Relaxed surfaces of NiAgPd2 (P4/mmm)

Miller indices refer to the conventional cell with roughly a = 2.8 Å, c = 7.6 Å. A slab's termination, or an adsorbate's site, needn't be the most stable one. Unless it was free, the lattice is the bulk crystal's, which may come from another functional.

A (001) slab (2 Ag, 2 Ni and 4 Pd atoms, net moment 0.2 μB), relaxed in r2SCAN with the first 3 atoms held:
8
Lattice="2.8033 0 0 0 2.8033 0 0 0 27.0972" pbc="T T F"
Ag 0 0 12.518
Pd 1.402 1.402 14.579
Ni 0 0 16.208
Pd 1.402 1.402 7.23
Ni 0 0 8.826
Pd 1.402 1.402 10.457
Pd 1.402 1.402 17.843
Ag 0 0 19.867

A (102) slab (10 Ag, 10 Ni and 20 Pd atoms), relaxed in r2SCAN:
40
Lattice="2.8033 0 0 0 18.5343 0 0 0 23.5891" pbc="T T F"
Pd 1.402 3.823 7.253
Ag 0 6.334 7.277
Pd 1.402 13.091 7.253
Ag 0 15.601 7.277
Ni 0 1.669 7.397
Pd 1.402 8.807 7.442
Ni 0 10.936 7.397
Pd 1.402 18.074 7.442
Ni 0 0.011 9.52
Pd 1.402 2.193 9.481
Ni 0 9.278 9.52
Pd 1.402 11.46 9.481
Ag 0 4.658 9.559
Ag 0 13.925 9.559
Pd 1.402 7.097 9.682
Pd 1.402 16.365 9.682
Pd 1.402 0.458 11.64
Pd 1.402 9.725 11.64
Ag 0 2.938 11.795
Ni 0 7.571 11.795
Ag 0 12.205 11.795
Ni 0 16.838 11.795
Pd 1.402 5.417 11.949
Pd 1.402 14.684 11.949
Pd 1.402 8.045 13.907
Pd 1.402 17.312 13.907
Ag 0 1.218 14.03
Ag 0 10.485 14.03
Pd 1.402 3.682 14.108
Ni 0 5.864 14.069
Pd 1.402 12.95 14.108
Ni 0 15.131 14.069
Pd 1.402 6.336 16.147
Pd 1.402 15.603 16.147
Ni 0 4.206 16.192
Ni 0 13.473 16.192
Pd 1.402 2.052 16.336
Ag 0 8.808 16.312
Pd 1.402 11.319 16.336
Ag 0 18.075 16.312

A (103) slab (12 Ag, 12 Ni and 24 Pd atoms, net moment 0.6 μB), relaxed in r2SCAN:
48
Lattice="2.8033 0 0 0 22.3761 0 0 0 25.493" pbc="T T F"
Ag 0 20.057 7.256
Pd 1.402 0.032 7.847
Pd 1.402 11.155 7.896
Ni 0 2.115 8.175
Ni 0 13.224 8.213
Pd 1.402 4.23 8.451
Pd 1.402 15.347 8.462
Ag 0 17.795 8.939
Ag 0 6.655 8.99
Pd 1.402 8.991 9.645
Pd 1.402 20.178 9.674
Ni 0 11.152 9.996
Ni 0 22.357 9.967
Pd 1.402 2.141 10.311
Pd 1.402 13.325 10.357
Ag 0 4.55 10.869
Ag 0 15.734 10.883
Pd 1.402 6.93 11.523
Pd 1.402 18.098 11.49
Ni 0 9.087 11.804
Ni 0 20.246 11.844
Pd 1.402 0.02 12.112
Pd 1.402 11.235 12.149
Ag 0 2.422 12.726
Ag 0 13.633 12.767
Pd 1.402 4.819 13.344
Pd 1.402 16.035 13.381
Ni 0 18.184 13.649
Ni 0 6.967 13.689
Pd 1.402 9.124 13.97
Pd 1.402 20.332 14.003
Ag 0 0.321 14.61
Ag 0 11.504 14.624
Pd 1.402 2.729 15.136
Pd 1.402 13.913 15.182
Ni 0 4.902 15.497
Ni 0 16.074 15.526
Pd 1.402 7.063 15.848
Pd 1.402 18.252 15.819
Ag 0 9.399 16.503
Ag 0 20.636 16.554
Pd 1.402 0.708 17.031
Pd 1.402 11.825 17.042
Ni 0 2.83 17.28
Ni 0 13.939 17.318
Pd 1.402 4.899 17.597
Pd 1.402 16.022 17.646
Ag 0 18.373 18.237
